Relaxed surfaces of Cd2Se3S (P21)

Miller indices refer to the conventional cell with roughly a = 6.6 Å, b = 6.6 Å, c = 6.6 Å, beta = 90.1°. A slab's termination, or an adsorbate's site, needn't be the most stable one. Unless it was free, the lattice is the bulk crystal's, which may come from another functional.

A (001) slab (8 Cd, 4 S and 12 Se atoms), relaxed in r2SCAN+rVV10:
24
Lattice="6.553 0 0 0 6.5612 0 0 0 25.5808" pbc="T T F"
Se 5.791 5.88 7.007
Se 2.535 3.857 7.122
Cd 3.277 6.38 8.016
Cd 6.475 3.48 8.136
Se 0.647 0.697 8.342
S 3.883 2.588 8.406
Se 4.009 5.797 10.535
S 0.686 3.922 10.58
Cd 0.093 0.028 10.992
Cd 3.279 3.137 10.961
Se 5.924 2.615 11.835
Se 2.641 0.618 11.877
Se 2.648 3.864 13.746
Se 5.917 5.861 13.704
Cd 0.002 3.342 14.62
Cd 3.369 6.451 14.589
Se 0.732 0.682 15.046
S 3.962 2.557 15.001
S 0.607 3.891 17.175
Se 3.923 5.782 17.238
Cd 3.199 2.999 17.445
Cd 0 0.099 17.565
Se 5.811 2.623 18.459
Se 2.514 0.599 18.574

A (001) slab (8 Cd, 4 S and 12 Se atoms), relaxed in r2SCAN+rVV10:
24
Lattice="6.553 0 0 0 6.5612 0 0 0 25.628" pbc="T T F"
Se 4.047 5.855 6.994
S 0.758 3.858 7.216
Cd 0.024 6.247 8.027
Cd 3.276 3.462 8.059
Se 2.633 0.661 8.338
Se 5.946 2.543 8.419
Se 2.564 3.926 10.62
Se 5.819 5.794 10.574
Cd 3.22 0.14 11.024
Cd 6.433 3.121 11.146
Se 0.645 0.594 11.925
S 3.874 2.609 11.864
Se 3.921 5.844 13.703
S 0.597 3.829 13.764
Cd 3.157 3.318 14.482
Cd 6.497 6.298 14.604
Se 5.84 2.512 15.008
Se 2.542 0.644 15.054
Se 2.67 3.895 17.209
Se 5.91 5.777 17.29
Cd 3.3 0.192 17.601
Cd 0 2.977 17.569
S 4.035 2.58 18.412
Se 0.771 0.584 18.634

A (010) slab (8 Cd, 4 S and 12 Se atoms), relaxed in r2SCAN+rVV10 with the first 12 atoms held:
24
Lattice="6.5612 0 0 -0.041 6.5686 0 0 0 25.5584" pbc="T T F"
Se 5.869 0.968 10.467
Se 2.594 5.577 10.47
Cd 3.276 1.726 11.084
Cd 6.459 4.918 11.16
Se 0.679 2.34 11.815
S 3.879 4.288 11.774
Se 3.926 0.992 13.746
Se 0.651 5.6 13.743
Cd 0.062 1.651 14.437
Cd 3.244 4.843 14.361
S 2.641 2.28 15.051
Se 5.842 4.229 15.092
Se 0.829 5.563 6.994
Se 4.097 1.024 7.092
Cd 0.209 1.476 7.97
Cd 3.371 5.031 7.954
S 2.765 2.285 8.402
Se 5.994 4.212 8.371
Se 2.732 5.583 17.124
Se 6.006 0.958 17.172
Cd 3.38 1.887 17.526
Cd 0.072 4.753 17.63
S 4.081 4.287 18.369
Se 0.848 2.292 18.56

A (100) slab (8 Cd, 4 S and 12 Se atoms), relaxed in r2SCAN+rVV10 with the first 12 atoms held:
24
Lattice="6.553 0 0 0 6.5688 0 0 0 25.5668" pbc="T T F"
Se 0.68 2.376 10.429
Se 2.608 5.637 10.436
Cd 3.302 1.692 11.051
Cd 0.025 4.959 11.194
Se 5.885 1.014 11.809
Se 3.957 4.274 11.816
Se 2.611 1.049 13.751
S 0.639 4.346 13.778
Cd 6.502 1.787 14.397
Cd 3.226 4.904 14.409
S 3.916 2.346 15.028
Se 5.888 5.643 15.055
Se 2.639 0.849 7.054
S 0.643 4.112 7.133
Cd 0.096 1.591 7.909
Cd 3.088 4.744 7.931
S 3.922 2.183 8.341
Se 5.878 5.466 8.352
Se 0.692 2.267 17.117
Se 2.595 5.539 17.12
Cd 3.486 1.607 17.498
Cd 6.373 4.867 17.596
Se 5.921 0.872 18.519
Se 3.901 4.138 18.534

A (102) slab (16 Cd, 8 S and 24 Se atoms), relaxed in r2SCAN+rVV10:
48
Lattice="6.553 0 0 0 14.638 0 0 0 26.0125" pbc="T T F"
Se 0.973 3.669 7.476
S 3.561 11.949 7.813
Se 3.696 1.171 7.985
Se 5.85 8.357 8.118
Cd 5.928 12.2 8.116
Cd 6.153 1.872 8.649
Se 2.998 3.389 8.604
Cd 3.484 9.516 8.764
Se 0.724 10.105 8.864
Se 2.57 6.835 9.199
S 0.587 14.149 9.223
Cd 3.257 13.693 9.746
Cd 6.501 6.784 10.215
S 3.89 6.263 10.919
Se 5.834 13.574 10.977
Se 5.714 2.745 11.221
Se 3.978 9.997 11.372
Cd 3.095 3.684 11.498
Cd 0.071 10.835 11.557
Se 0.532 4.586 11.792
Se 2.608 11.869 11.812
Se 2.569 0.95 11.979
S 0.602 8.291 12.287
Cd 3.231 7.859 12.944
Cd 6.508 0.874 13.068
S 3.878 0.442 13.726
Se 5.846 7.783 14.034
Se 3.808 4.147 14.221
Se 5.885 11.502 14.201
Cd 6.371 5.049 14.515
Cd 3.347 12.536 14.455
Se 0.702 13.374 14.64
Se 2.438 5.987 14.791
Se 2.557 9.797 15.035
S 0.614 2.47 15.093
Cd 3.225 1.949 15.798
Cd 6.533 9.678 16.266
Se 5.847 1.898 16.814
S 3.864 9.222 16.79
Se 4 13.266 17.148
Cd 0.208 13.855 17.249
Se 6.274 5.344 17.408
Cd 2.876 6.861 17.364
Se 2.574 0.376 17.895
Cd 2.651 11.171 17.897
Se 0.419 7.562 18.028
S 0.285 11.422 18.2
Se 4.249 5.064 18.537
